Relaxed structures from a DFT study of interstitial H near the interface of pseudomorphic Si0.75Ge0.25 on Si(001)

They can include metastable forms and reference structures, such as a clean host or a free molecule. Learned potentials proposed many of the starting structures, and made any amorphous part.

A periodic cell (Ge30HSi210, charge +1), relaxed in r2SCAN:
241
Lattice="12.174 0 0 0 12.174 0 0 0 32.9198" pbc="T T T"
Si 7.913 0.602 0.696
Si 11.562 1.857 0.701
Si 3.037 3.036 0.719
Si 6.68 4.29 0.699
Ge 10.343 5.478 0.722
Si 1.828 6.688 0.716
Si 5.469 7.929 0.714
Ge 9.12 9.138 0.721
Ge 0.626 10.313 0.7
Si 4.267 11.568 0.723
Ge 0.011 0.028 2.094
Si 3.658 1.218 2.087
Ge 7.309 2.446 2.09
Si 10.967 3.636 2.111
Si 2.406 4.853 2.068
Si 6.105 6.111 2.062
Si 9.75 7.312 2.125
Si 1.229 8.483 2.113
Si 4.856 9.741 2.093
Si 8.473 10.981 2.094
Ge 4.249 5.498 3.443
Si 7.911 6.711 3.442
Si 1.862 0.611 3.472
Si 5.469 1.799 3.466
Si 9.162 3.031 3.481
Si 0.603 4.276 3.464
Si 11.58 7.896 3.479
Si 3.04 9.136 3.47
Si 6.671 10.354 3.465
Ge 10.306 11.569 3.501
Si 6.088 0.004 4.842
Si 3.612 7.319 4.843
Si 7.296 8.517 4.794
Si 10.973 9.71 4.831
Si 2.466 10.974 4.827
Si 9.721 1.244 4.895
Ge 1.21 2.435 4.871
Ge 4.869 3.627 4.878
Ge 8.532 4.879 4.855
Si 0.004 6.078 4.858
Si 7.888 0.639 6.223
Si 1.823 6.681 6.225
Ge 5.48 7.883 6.205
Ge 9.136 9.079 6.203
Ge 0.62 10.366 6.223
Si 4.261 11.613 6.201
Si 11.535 1.824 6.27
Si 3.031 3.048 6.283
Si 6.707 4.251 6.262
Si 10.382 5.464 6.251
Si 0.001 0.025 7.639
Si 3.657 1.223 7.618
Si 7.304 2.438 7.618
Si 10.958 3.649 7.636
Si 2.429 4.876 7.622
Si 6.08 6.051 7.622
Si 9.723 7.247 7.616
Si 1.21 8.497 7.581
Ge 4.883 9.783 7.597
Ge 8.539 10.974 7.611
Si 1.835 0.626 8.986
Si 5.477 1.851 8.976
Si 9.127 3.027 8.992
Si 0.614 4.263 8.997
Si 4.262 5.442 8.984
Si 7.905 6.646 8.969
Ge 11.556 7.911 8.996
Ge 3.008 9.14 8.994
Si 6.712 10.351 8.995
Si 10.377 11.57 9.017
Si 8.487 4.84 10.348
Ge 6.119 0.022 10.369
Si 9.734 1.207 10.359
Si 1.254 2.449 10.353
Si 4.868 3.642 10.375
Si 0.026 6.073 10.378
Ge 3.66 7.266 10.401
Ge 7.314 8.499 10.367
Si 10.954 9.756 10.402
Si 2.38 10.981 10.366
Ge 11.591 1.79 11.735
Si 6.688 4.253 11.744
Ge 10.321 5.503 11.725
Si 7.955 0.621 11.775
Si 3.047 3.049 11.75
Si 1.811 6.668 11.783
Si 5.5 7.87 11.784
Si 9.137 9.151 11.765
Si 0.609 10.336 11.757
Ge 4.225 11.572 11.751
Si 3.616 1.233 13.134
Si 7.329 2.447 13.111
Si 2.45 4.859 13.138
Si 6.096 6.059 13.148
Si 9.697 7.329 13.128
Si 1.241 8.519 13.113
Si 8.528 10.96 13.138
Si 0.011 12.127 13.149
Ge 10.956 3.652 13.163
Ge 4.881 9.707 13.172
Si 1.831 0.561 14.499
Ge 5.487 1.816 14.503
Si 9.095 3.068 14.525
Si 0.648 4.25 14.504
Si 4.265 5.473 14.515
Si 7.906 6.698 14.516
Ge 11.553 7.942 14.492
Si 3.021 9.1 14.539
Si 6.733 10.351 14.539
Si 10.353 11.538 14.497
Ge 9.707 1.2 15.88
Ge 1.233 2.407 15.892
Si 4.894 3.669 15.889
Si 8.512 4.884 15.897
Ge 0.02 6.066 15.903
Si 3.661 7.29 15.895
Si 7.312 8.517 15.893
Si 10.945 9.76 15.911
Si 2.434 10.935 15.89
Si 6.088 12.146 15.909
Si 7.88 0.59 17.293
Si 11.556 1.787 17.268
Si 3.103 3.016 17.252
Si 6.7 4.271 17.271
Si 10.331 5.473 17.272
Si 1.854 6.698 17.284
Si 5.483 7.914 17.256
Si 9.128 9.127 17.267
Si 0.607 10.345 17.26
Si 4.258 11.543 17.256
Si 3.674 1.197 18.631
Si 7.297 2.438 18.635
Si 10.898 3.611 18.595
Si 2.511 4.856 18.59
Si 6.085 6.094 18.632
Si 9.724 7.3 18.636
Si 1.236 8.527 18.636
Si 4.873 9.731 18.629
Si 8.511 10.944 18.644
Si 12.172 12.155 18.642
Si 0.712 3.95 19.771
Si 1.847 0.563 19.984
Si 5.484 1.819 20.005
Si 9.114 3.039 20.019
Si 4.276 5.472 20.02
Si 7.901 6.709 20.005
Si 11.541 7.991 19.972
Si 3.054 9.129 20.001
Si 6.688 10.344 20.005
Si 10.334 11.58 19.999
H 0.352 5.17 20.719
Si 9.726 1.218 21.372
Si 1.245 2.353 21.389
Si 4.88 3.644 21.369
Si 8.507 4.882 21.358
Si 3.656 7.309 21.362
Si 7.295 8.528 21.374
Si 10.939 9.78 21.384
Si 2.447 10.939 21.375
Si 6.088 12.171 21.369
Si 12.069 6.405 21.602
Si 7.906 0.61 22.737
Si 11.55 1.829 22.729
Si 3.053 3.054 22.73
Si 6.696 4.264 22.738
Si 5.474 7.918 22.738
Si 9.116 9.143 22.738
Si 0.608 10.366 22.734
Si 4.263 11.573 22.734
Si 10.28 5.489 22.79
Si 1.871 6.75 22.798
Si 12.171 0.014 24.102
Si 3.65 1.225 24.097
Si 7.304 2.437 24.096
Si 10.962 3.655 24.105
Si 2.425 4.868 24.105
Si 6.081 6.091 24.096
Si 9.711 7.338 24.132
Si 1.216 8.571 24.137
Si 4.868 9.749 24.098
Si 8.516 10.967 24.105
Si 1.824 0.623 25.46
Si 5.476 1.834 25.457
Si 9.127 3.046 25.458
Si 0.604 4.271 25.47
Si 4.258 5.483 25.458
Si 7.891 6.704 25.479
Si 11.558 7.926 25.474
Si 3.054 9.157 25.479
Si 6.691 10.355 25.463
Si 10.345 11.574 25.462
Si 6.081 0.008 26.82
Si 9.738 1.225 26.826
Si 1.216 2.444 26.826
Si 4.866 3.657 26.819
Si 8.517 4.871 26.822
Si 12.168 6.097 26.829
Si 3.648 7.312 26.818
Si 7.295 8.534 26.831
Si 10.952 9.754 26.83
Si 2.434 10.979 26.831
Si 7.906 0.615 28.18
Si 11.564 1.836 28.186
Si 3.044 3.053 28.183
Si 6.689 4.263 28.182
Si 10.34 5.481 28.183
Si 1.825 6.706 28.182
Si 5.471 7.917 28.182
Si 9.125 9.14 28.186
Si 0.609 10.359 28.184
Si 4.259 11.58 28.189
Si 0.002 0.01 29.543
Si 3.651 1.231 29.549
Si 7.296 2.437 29.544
Si 2.435 4.88 29.54
Si 6.077 6.089 29.54
Si 9.731 7.308 29.538
Si 1.219 8.532 29.542
Si 4.867 9.744 29.537
Si 8.517 10.968 29.545
Si 10.954 3.659 29.55
Si 1.826 0.616 30.906
Si 5.473 1.834 30.915
Si 9.122 3.044 30.903
Si 0.614 4.27 30.902
Si 4.255 5.485 30.909
Si 7.901 6.701 30.895
Si 11.561 7.913 30.889
Si 3.05 9.132 30.902
Si 6.688 10.355 30.9
Si 10.348 11.579 30.898
Si 8.494 4.871 32.248
Si 10.951 9.74 32.231
Si 6.084 0.002 32.269
Si 9.74 1.223 32.269
Si 1.218 2.443 32.265
Si 4.856 3.659 32.275
Si 0.017 6.102 32.255
Si 3.648 7.309 32.276
Si 7.274 8.52 32.252
Si 2.469 10.966 32.252

A periodic cell (Ge30HSi210, net moment 1 μB), relaxed in r2SCAN:
241
Lattice="12.174 0 0 0 12.174 0 0 0 32.9198" pbc="T T T"
Si 7.918 0.6 0.691
Si 11.567 1.855 0.697
Si 3.041 3.034 0.714
Si 6.684 4.288 0.694
Ge 10.347 5.476 0.718
Si 1.833 6.686 0.711
Si 5.473 7.927 0.709
Ge 9.124 9.136 0.717
Ge 0.632 10.31 0.693
Si 4.272 11.566 0.718
Ge 0.015 0.026 2.091
Si 3.661 1.216 2.083
Ge 7.312 2.444 2.086
Si 10.97 3.634 2.108
Si 2.409 4.852 2.064
Si 6.108 6.11 2.058
Si 9.753 7.31 2.122
Si 1.233 8.481 2.11
Si 4.859 9.74 2.09
Si 8.476 10.979 2.091
Ge 4.251 5.498 3.441
Si 7.913 6.711 3.44
Si 1.865 0.611 3.47
Si 5.471 1.798 3.464
Si 9.164 3.031 3.479
Si 0.605 4.276 3.462
Si 11.582 7.896 3.478
Si 3.042 9.136 3.468
Si 6.673 10.354 3.463
Ge 10.309 11.569 3.499
Si 6.089 0.004 4.842
Si 3.613 7.319 4.843
Si 7.297 8.518 4.793
Si 10.974 9.71 4.831
Si 2.467 10.974 4.827
Si 9.721 1.244 4.895
Ge 1.21 2.435 4.87
Ge 4.87 3.627 4.878
Ge 8.533 4.879 4.855
Si 0.005 6.078 4.858
Si 7.888 0.64 6.224
Si 1.823 6.683 6.226
Ge 5.481 7.885 6.206
Ge 9.136 9.081 6.204
Ge 0.62 10.367 6.224
Si 4.261 11.615 6.203
Si 11.535 1.826 6.271
Si 3.031 3.05 6.284
Si 6.707 4.253 6.263
Si 10.382 5.466 6.252
Si -0.001 0.028 7.642
Si 3.655 1.225 7.62
Si 7.303 2.439 7.621
Si 10.957 3.651 7.639
Si 2.428 4.878 7.624
Si 6.08 6.053 7.625
Si 9.722 7.249 7.619
Si 1.208 8.499 7.584
Ge 4.881 9.785 7.6
Ge 8.538 10.976 7.614
Si 1.832 0.63 8.989
Si 5.475 1.854 8.98
Si 9.124 3.031 8.997
Si 0.612 4.266 9.001
Si 4.261 5.446 8.988
Si 7.903 6.649 8.975
Ge 11.554 7.915 9.002
Ge 3.005 9.143 8.999
Si 6.709 10.354 9
Si 10.375 11.575 9.022
Ge 6.114 0.025 10.375
Si 9.73 1.212 10.366
Si 1.25 2.453 10.358
Si 4.865 3.646 10.38
Si 8.484 4.844 10.355
Si 0.023 6.076 10.384
Ge 3.656 7.268 10.406
Ge 7.311 8.503 10.374
Si 10.95 9.76 10.409
Si 2.376 10.985 10.372
Ge 11.587 1.797 11.743
Ge 10.318 5.508 11.734
Si 7.948 0.627 11.782
Si 3.043 3.056 11.755
Si 6.684 4.256 11.752
Si 1.806 6.673 11.79
Si 5.495 7.873 11.791
Si 9.134 9.158 11.775
Si 0.605 10.341 11.765
Ge 4.218 11.577 11.759
Si 3.611 1.242 13.141
Si 7.32 2.451 13.122
Si 2.444 4.864 13.147
Si 9.693 7.336 13.139
Si 1.235 8.524 13.123
Si 8.523 10.969 13.147
Ge 10.952 3.658 13.174
Si 6.089 6.062 13.156
Ge 4.873 9.71 13.178
Si 0.007 12.134 13.157
Si 1.826 0.575 14.508
Ge 5.476 1.827 14.519
Si 9.089 3.072 14.534
Si 0.643 4.257 14.519
Si 4.258 5.478 14.526
Si 7.9 6.701 14.524
Ge 11.549 7.945 14.507
Si 6.723 10.358 14.543
Si 10.347 11.553 14.508
Si 3.014 9.103 14.55
Ge 9.713 1.216 15.9
Ge 1.229 2.415 15.91
Si 4.873 3.676 15.911
Si 8.507 4.888 15.905
Ge 0.015 6.072 15.923
Si 3.646 7.291 15.911
Si 7.302 8.523 15.896
Si 10.941 9.772 15.916
Si 2.43 10.947 15.891
Si 6.08 12.15 15.918
Si 7.876 0.596 17.297
Si 11.553 1.822 17.299
Si 3.08 3.046 17.286
Si 6.69 4.275 17.276
Si 10.322 5.467 17.287
Si 1.849 6.697 17.314
Si 5.475 7.915 17.264
Si 9.118 9.137 17.264
Si 0.606 10.365 17.26
Si 4.248 11.549 17.269
Si 3.659 1.208 18.636
Si 7.289 2.44 18.639
Si 10.929 3.64 18.644
Si 6.071 6.093 18.642
Si 9.711 7.309 18.627
Si 1.202 8.542 18.635
Si 4.856 9.729 18.64
Si 8.507 10.949 18.646
Si 12.17 12.172 18.645
Si 2.435 4.848 18.654
Si 1.831 0.6 19.998
Si 5.474 1.823 20.007
Si 9.112 3.04 20.006
Si 0.6 4.203 19.984
Si 4.252 5.478 20.018
Si 7.898 6.702 20.001
Si 11.523 7.959 19.973
Si 3.032 9.123 20.011
Si 6.683 10.342 20.005
Si 10.338 11.57 20
H 1.383 6.577 20.343
Si 0.12 6.13 21.278
Si 9.735 1.219 21.366
Si 1.22 2.413 21.371
Si 4.878 3.653 21.368
Si 8.531 4.88 21.358
Si 3.657 7.307 21.388
Si 7.308 8.526 21.37
Si 10.946 9.757 21.372
Si 2.442 10.955 21.366
Si 6.088 12.173 21.366
Si 7.914 0.606 22.729
Si 11.565 1.82 22.728
Si 3.047 3.046 22.727
Si 6.707 4.265 22.729
Si 10.369 5.488 22.709
Si 5.49 7.919 22.732
Si 9.13 9.137 22.731
Si 0.612 10.351 22.725
Si 4.264 11.568 22.729
Si 1.858 6.708 22.787
Si 3.656 1.221 24.089
Si 7.312 2.436 24.087
Si 10.97 3.661 24.076
Si 2.445 4.86 24.11
Si 6.096 6.09 24.089
Si 9.755 7.306 24.078
Si 1.218 8.539 24.11
Si 4.877 9.744 24.091
Si 8.524 10.96 24.096
Si 0.001 12.173 24.092
Si 1.829 0.613 25.45
Si 5.484 1.828 25.448
Si 9.14 3.049 25.442
Si 7.927 6.693 25.444
Si 0.611 4.261 25.457
Si 4.275 5.478 25.456
Si 11.565 7.918 25.458
Si 3.053 9.141 25.456
Si 6.699 10.351 25.455
Si 10.351 11.567 25.455
Si 6.09 0.004 26.813
Si 9.746 1.224 26.812
Si 1.221 2.436 26.816
Si 4.88 3.651 26.814
Si 8.529 4.868 26.809
Si 0.003 6.089 26.814
Si 3.658 7.307 26.808
Si 7.314 8.521 26.807
Si 10.958 9.743 26.818
Si 2.441 10.966 26.815
Si 7.916 0.614 28.171
Si 11.571 1.83 28.178
Si 3.051 3.047 28.172
Si 6.702 4.259 28.174
Si 10.351 5.476 28.173
Si 1.833 6.7 28.17
Si 5.486 7.911 28.165
Si 9.133 9.134 28.176
Si 0.615 10.351 28.171
Si 4.265 11.572 28.177
Si 0.008 0.002 29.533
Si 3.657 1.225 29.539
Si 7.306 2.433 29.538
Si 10.961 3.655 29.542
Si 2.442 4.875 29.531
Si 6.085 6.086 29.53
Si 9.738 7.302 29.53
Si 1.226 8.526 29.532
Si 4.878 9.737 29.524
Si 8.524 10.963 29.534
Si 1.832 0.611 30.898
Si 5.479 1.83 30.906
Si 9.13 3.041 30.898
Si 0.62 4.266 30.895
Si 4.261 5.482 30.9
Si 7.907 6.698 30.888
Si 11.568 7.909 30.881
Si 3.059 9.127 30.89
Si 6.695 10.352 30.891
Si 10.355 11.574 30.89
Si 8.499 4.868 32.243
Si 0.022 6.098 32.249
Si 7.279 8.517 32.245
Si 10.956 9.736 32.225
Si 2.476 10.961 32.243
Si 6.089 -0.001 32.262
Si 9.746 1.219 32.264
Si 1.223 2.439 32.258
Si 4.861 3.656 32.267
Si 3.654 7.306 32.269

A periodic cell (Ge30HSi210, net moment 1 μB), relaxed in r2SCAN:
241
Lattice="12.174 0 0 0 12.174 0 0 0 32.9198" pbc="T T T"
Si 7.91 0.598 0.694
Si 11.558 1.853 0.7
Si 3.033 3.031 0.718
Si 6.675 4.285 0.696
Ge 10.339 5.474 0.72
Si 1.824 6.684 0.715
Si 5.464 7.923 0.713
Ge 9.116 9.134 0.719
Ge 0.623 10.308 0.698
Si 4.264 11.564 0.722
Ge 0.011 0.026 2.092
Si 3.657 1.215 2.085
Ge 7.308 2.443 2.088
Si 10.966 3.634 2.111
Si 2.405 4.85 2.067
Si 6.103 6.108 2.061
Si 9.748 7.309 2.123
Si 1.228 8.48 2.113
Si 4.855 9.738 2.092
Si 8.471 10.978 2.092
Ge 4.247 5.497 3.443
Si 7.91 6.71 3.441
Si 1.862 0.61 3.47
Si 5.468 1.798 3.465
Si 9.161 3.03 3.48
Si 0.602 4.275 3.463
Si 11.579 7.895 3.479
Si 3.038 9.136 3.47
Si 6.67 10.354 3.464
Ge 10.306 11.568 3.499
Si 6.09 0.004 4.841
Si 3.614 7.32 4.844
Si 7.298 8.519 4.793
Si 10.975 9.711 4.831
Si 2.467 10.974 4.827
Si 9.723 1.245 4.894
Ge 1.212 2.435 4.87
Ge 4.871 3.627 4.878
Ge 8.534 4.88 4.855
Si 0.006 6.079 4.858
Si 7.891 0.641 6.223
Si 1.825 6.684 6.225
Ge 5.483 7.887 6.204
Ge 9.138 9.082 6.203
Ge 0.622 10.368 6.224
Si 4.263 11.616 6.202
Si 11.539 1.826 6.268
Si 3.033 3.05 6.283
Si 6.71 4.255 6.261
Si 10.385 5.466 6.251
Si 0.004 0.029 7.641
Si 3.661 1.227 7.618
Si 7.309 2.442 7.618
Si 10.966 3.652 7.634
Si 2.434 4.88 7.622
Si 6.087 6.058 7.62
Si 9.729 7.252 7.616
Si 1.214 8.5 7.583
Ge 4.887 9.787 7.599
Ge 8.544 10.978 7.612
Si 1.839 0.632 8.987
Si 5.483 1.857 8.976
Si 9.135 3.031 8.989
Si 0.619 4.268 8.997
Si 4.27 5.451 8.98
Si 7.912 6.652 8.97
Ge 11.561 7.917 9
Ge 3.012 9.146 8.997
Si 6.718 10.358 8.997
Si 10.381 11.577 9.021
Si 8.502 4.845 10.343
Ge 6.127 0.03 10.37
Si 9.738 1.215 10.363
Si 1.26 2.456 10.355
Si 4.879 3.654 10.371
Si 0.034 6.078 10.38
Ge 3.669 7.272 10.402
Ge 7.324 8.507 10.369
Si 10.96 9.763 10.406
Si 2.386 10.989 10.369
Ge 11.596 1.8 11.74
Si 3.057 3.067 11.742
Si 6.707 4.255 11.736
Ge 10.331 5.51 11.729
Si 7.959 0.63 11.783
Si 1.819 6.676 11.785
Si 5.511 7.876 11.784
Si 9.145 9.162 11.773
Si 0.615 10.347 11.762
Ge 4.232 11.584 11.752
Si 3.63 1.258 13.123
Si 7.333 2.458 13.12
Si 2.458 4.868 13.14
Si 6.123 6.06 13.134
Si 9.709 7.338 13.134
Si 1.252 8.529 13.113
Si 8.538 10.972 13.148
Ge 10.965 3.662 13.171
Ge 4.894 9.716 13.168
Si 0.02 12.14 13.155
Si 1.848 0.601 14.484
Ge 5.486 1.835 14.516
Si 9.103 3.075 14.533
Si 0.656 4.262 14.517
Si 4.297 5.469 14.49
Si 7.92 6.703 14.521
Ge 11.567 7.949 14.497
Si 3.035 9.112 14.533
Si 6.74 10.36 14.545
Si 10.363 11.557 14.514
Ge 9.727 1.222 15.904
Ge 1.236 2.421 15.911
Si 4.879 3.683 15.911
Si 8.519 4.89 15.904
Ge 0.02 6.079 15.92
Si 3.705 7.287 15.856
Si 7.328 8.524 15.897
Si 10.955 9.766 15.915
Si 2.466 10.976 15.856
Si 6.097 12.159 15.914
Si 1.924 6.664 17.233
Si 0.636 10.422 17.207
Si 7.889 0.599 17.298
Si 11.563 1.828 17.308
Si 3.08 3.057 17.293
Si 6.699 4.275 17.274
Si 10.332 5.463 17.294
Si 5.494 7.919 17.257
Si 9.14 9.137 17.278
Si 4.266 11.565 17.263
Si 1.563 8.642 18.38
Si 3.667 1.217 18.636
Si 7.295 2.441 18.641
Si 6.055 6.086 18.635
Si 9.654 7.278 18.637
Si 4.914 9.753 18.626
Si 8.532 10.956 18.649
Si 0.012 0.001 18.655
Si 10.938 3.646 18.66
Si 2.435 4.866 18.66
H 0.304 8.213 19.311
Si 1.837 0.619 20.003
Si 5.478 1.826 20.011
Si 9.113 3.035 20.017
Si 0.593 4.261 20.005
Si 4.249 5.474 20.014
Si 7.859 6.682 20.018
Si 3.124 9.163 20.016
Si 6.718 10.353 20.012
Si 10.351 11.564 20.005
Si 11.229 7.804 20.261
Si 9.729 1.209 21.375
Si 1.208 2.436 21.37
Si 4.86 3.649 21.375
Si 8.502 4.86 21.375
Si 12.144 6.025 21.437
Si 3.639 7.3 21.369
Si 7.287 8.521 21.379
Si 10.896 9.775 21.438
Si 2.428 10.965 21.368
Si 6.084 12.173 21.371
Si 7.902 0.602 22.74
Si 11.555 1.821 22.732
Si 3.031 3.045 22.733
Si 6.681 4.254 22.74
Si 1.814 6.702 22.738
Si 5.459 7.913 22.738
Si 0.605 10.343 22.736
Si 4.253 11.567 22.733
Si 10.31 5.444 22.771
Si 9.082 9.136 22.776
Si 3.638 1.217 24.094
Si 7.292 2.427 24.1
Si 10.933 3.625 24.122
Si 2.421 4.869 24.095
Si 6.073 6.085 24.097
Si 9.722 7.297 24.107
Si 1.201 8.52 24.102
Si 4.853 9.74 24.097
Si 8.486 10.963 24.129
Si 12.16 12.17 24.095
Si 1.813 0.609 25.456
Si 5.463 1.821 25.457
Si 9.109 3.024 25.477
Si 0.595 4.258 25.459
Si 4.247 5.476 25.456
Si 7.897 6.69 25.465
Si 11.549 7.909 25.463
Si 3.029 9.132 25.457
Si 6.665 10.349 25.477
Si 10.334 11.563 25.463
Si 6.062 0 26.83
Si 9.723 1.206 26.834
Si 1.207 2.434 26.819
Si 4.857 3.649 26.816
Si 8.506 4.861 26.823
Si 12.161 6.083 26.821
Si 3.639 7.304 26.815
Si 7.29 8.518 26.822
Si 10.944 9.736 26.821
Si 2.421 10.958 26.818
Si 7.894 0.6 28.186
Si 11.556 1.827 28.182
Si 3.034 3.043 28.179
Si 6.679 4.253 28.181
Si 10.334 5.471 28.179
Si 1.816 6.696 28.177
Si 5.465 7.907 28.176
Si 9.117 9.129 28.18
Si 0.598 10.347 28.177
Si 4.24 11.566 28.188
Si 12.169 0 29.538
Si 3.639 1.221 29.547
Si 7.288 2.428 29.544
Si 10.947 3.651 29.547
Si 2.428 4.871 29.536
Si 6.069 6.081 29.538
Si 9.724 7.298 29.535
Si 1.211 8.523 29.537
Si 4.861 9.733 29.534
Si 8.509 10.953 29.546
Si 1.817 0.609 30.905
Si 5.465 1.825 30.912
Si 9.116 3.038 30.901
Si 0.608 4.263 30.899
Si 4.247 5.478 30.907
Si 7.894 6.694 30.892
Si 11.555 7.907 30.886
Si 3.043 9.123 30.898
Si 6.681 10.345 30.899
Si 10.342 11.571 30.895
Si 8.49 4.865 32.246
Si 10.947 9.734 32.229
Si 2.466 10.959 32.249
Si 9.736 1.217 32.267
Si 1.212 2.438 32.264
Si 4.851 3.652 32.272
Si 0.013 6.097 32.253
Si 3.643 7.303 32.274
Si 7.269 8.512 32.251
Si 6.08 12.169 32.267
